Relaxed structures from a DFT study of a single Ir adatom on Ir(111) with Ru in a quarter of its top layer

They can include metastable forms and reference structures, such as a clean host or a free molecule. Learned potentials proposed many of the starting structures, and made any amorphous part.

A clean slab (Ir60Ru4), relaxed in r2SCAN+rVV10 with the first 32 atoms held:
64
Lattice="10.8442 0 0 5.4221 9.3913 0 0 0 22.1" pbc="T T F"
Ir 1.355 0.783 2
Ir 4.067 0.783 2
Ir 6.778 0.783 2
Ir 9.489 0.783 2
Ir 2.711 3.13 2
Ir 5.422 3.13 2
Ir 8.133 3.13 2
Ir 10.844 3.13 2
Ir 4.067 5.478 2
Ir 6.778 5.478 2
Ir 9.489 5.478 2
Ir 12.2 5.478 2
Ir 5.422 7.826 2
Ir 8.133 7.826 2
Ir 10.844 7.826 2
Ir 13.555 7.826 2
Ir 2.711 1.565 4.214
Ir 5.422 1.565 4.214
Ir 8.133 1.565 4.214
Ir 10.844 1.565 4.214
Ir 4.067 3.913 4.214
Ir 6.778 3.913 4.214
Ir 9.489 3.913 4.214
Ir 12.2 3.913 4.214
Ir 5.422 6.261 4.214
Ir 8.133 6.261 4.214
Ir 10.844 6.261 4.214
Ir 13.555 6.261 4.214
Ir 6.778 8.609 4.214
Ir 9.489 8.609 4.214
Ir 12.2 8.609 4.214
Ir 14.911 8.609 4.214
Ir 0.007 0.004 6.406
Ir 2.704 0.004 6.406
Ir 5.429 0.004 6.406
Ir 8.127 0.004 6.406
Ir 1.355 2.34 6.406
Ir 4.067 2.348 6.398
Ir 6.778 2.34 6.406
Ir 9.489 2.348 6.398
Ir 2.718 4.699 6.406
Ir 5.416 4.699 6.406
Ir 8.14 4.699 6.406
Ir 10.838 4.699 6.406
Ir 4.067 7.036 6.406
Ir 6.778 7.043 6.398
Ir 9.489 7.036 6.406
Ir 12.2 7.043 6.398
Ru 1.355 0.783 8.553
Ir 4.067 0.785 8.563
Ru 6.778 0.783 8.553
Ir 9.489 0.785 8.563
Ir 2.713 3.129 8.563
Ir 5.42 3.129 8.563
Ir 8.136 3.129 8.563
Ir 10.842 3.129 8.563
Ru 4.067 5.478 8.553
Ir 6.778 5.481 8.563
Ru 9.489 5.478 8.553
Ir 12.2 5.481 8.563
Ir 5.425 7.825 8.563
Ir 8.131 7.825 8.563
Ir 10.847 7.825 8.563
Ir 13.553 7.825 8.563

A clean slab (Ir60Ru4), relaxed in PBEsol with the first 32 atoms held:
64
Lattice="10.834 0 0 5.417 9.3825 0 0 0 22.0792" pbc="T T F"
Ir 1.354 0.782 1.998
Ir 4.063 0.782 1.998
Ir 6.771 0.782 1.998
Ir 9.48 0.782 1.998
Ir 2.708 3.127 1.998
Ir 5.417 3.127 1.998
Ir 8.126 3.127 1.998
Ir 10.834 3.127 1.998
Ir 4.063 5.473 1.998
Ir 6.771 5.473 1.998
Ir 9.48 5.473 1.998
Ir 12.188 5.473 1.998
Ir 5.417 7.819 1.998
Ir 8.126 7.819 1.998
Ir 10.834 7.819 1.998
Ir 13.543 7.819 1.998
Ir 2.708 1.564 4.21
Ir 5.417 1.564 4.21
Ir 8.126 1.564 4.21
Ir 10.834 1.564 4.21
Ir 4.063 3.909 4.21
Ir 6.771 3.909 4.21
Ir 9.48 3.909 4.21
Ir 12.188 3.909 4.21
Ir 5.417 6.255 4.21
Ir 8.126 6.255 4.21
Ir 10.834 6.255 4.21
Ir 13.543 6.255 4.21
Ir 6.771 8.601 4.21
Ir 9.48 8.601 4.21
Ir 12.188 8.601 4.21
Ir 14.897 8.601 4.21
Ir 0.007 0.004 6.4
Ir 2.702 0.004 6.4
Ir 5.424 0.004 6.4
Ir 8.119 0.004 6.4
Ir 1.354 2.338 6.4
Ir 4.063 2.346 6.392
Ir 6.771 2.338 6.4
Ir 9.48 2.346 6.392
Ir 2.715 4.695 6.4
Ir 5.41 4.695 6.4
Ir 8.132 4.695 6.4
Ir 10.827 4.695 6.4
Ir 4.063 7.029 6.4
Ir 6.771 7.037 6.392
Ir 9.48 7.029 6.4
Ir 12.188 7.037 6.392
Ru 1.354 0.782 8.542
Ru 6.771 0.782 8.542
Ru 4.063 5.473 8.542
Ru 9.48 5.473 8.542
Ir 4.063 0.784 8.553
Ir 9.48 0.784 8.553
Ir 2.711 3.126 8.553
Ir 5.415 3.126 8.553
Ir 8.128 3.126 8.553
Ir 10.832 3.126 8.553
Ir 6.771 5.476 8.553
Ir 12.188 5.476 8.553
Ir 5.419 7.818 8.553
Ir 8.123 7.818 8.553
Ir 10.836 7.818 8.553
Ir 13.54 7.818 8.553

A clean slab (Ir60Ru4), relaxed in RPBE with the first 32 atoms held:
64
Lattice="10.9924 0 0 5.4962 9.5197 0 0 0 22.4021" pbc="T T F"
Ir 1.374 0.793 2.027
Ir 4.122 0.793 2.027
Ir 6.87 0.793 2.027
Ir 9.618 0.793 2.027
Ir 2.748 3.173 2.027
Ir 5.496 3.173 2.027
Ir 8.244 3.173 2.027
Ir 10.992 3.173 2.027
Ir 4.122 5.553 2.027
Ir 6.87 5.553 2.027
Ir 9.618 5.553 2.027
Ir 12.366 5.553 2.027
Ir 5.496 7.933 2.027
Ir 8.244 7.933 2.027
Ir 10.992 7.933 2.027
Ir 13.741 7.933 2.027
Ir 2.748 1.587 4.271
Ir 5.496 1.587 4.271
Ir 8.244 1.587 4.271
Ir 10.992 1.587 4.271
Ir 4.122 3.967 4.271
Ir 6.87 3.967 4.271
Ir 9.618 3.967 4.271
Ir 12.367 3.967 4.271
Ir 5.496 6.346 4.271
Ir 8.244 6.346 4.271
Ir 10.992 6.346 4.271
Ir 13.741 6.346 4.271
Ir 6.87 8.726 4.271
Ir 9.618 8.726 4.271
Ir 12.366 8.726 4.271
Ir 15.115 8.726 4.271
Ir 0.007 0.004 6.49
Ir 2.741 0.004 6.49
Ir 5.503 0.004 6.49
Ir 8.237 0.004 6.49
Ir 1.374 2.372 6.49
Ir 4.122 2.38 6.482
Ir 6.87 2.372 6.49
Ir 9.618 2.38 6.482
Ir 2.755 4.764 6.49
Ir 5.489 4.764 6.49
Ir 8.251 4.764 6.49
Ir 10.985 4.764 6.49
Ir 4.122 7.132 6.49
Ir 6.87 7.14 6.482
Ir 9.618 7.132 6.49
Ir 12.367 7.14 6.482
Ru 1.374 0.793 8.665
Ir 4.122 0.796 8.676
Ru 6.87 0.793 8.665
Ir 9.618 0.796 8.676
Ir 2.75 3.172 8.676
Ir 5.494 3.172 8.676
Ir 8.247 3.172 8.676
Ir 10.99 3.172 8.676
Ru 4.122 5.553 8.665
Ir 6.87 5.556 8.676
Ru 9.618 5.553 8.665
Ir 12.367 5.556 8.676
Ir 5.499 7.932 8.676
Ir 8.242 7.932 8.676
Ir 10.995 7.932 8.676
Ir 13.738 7.932 8.676
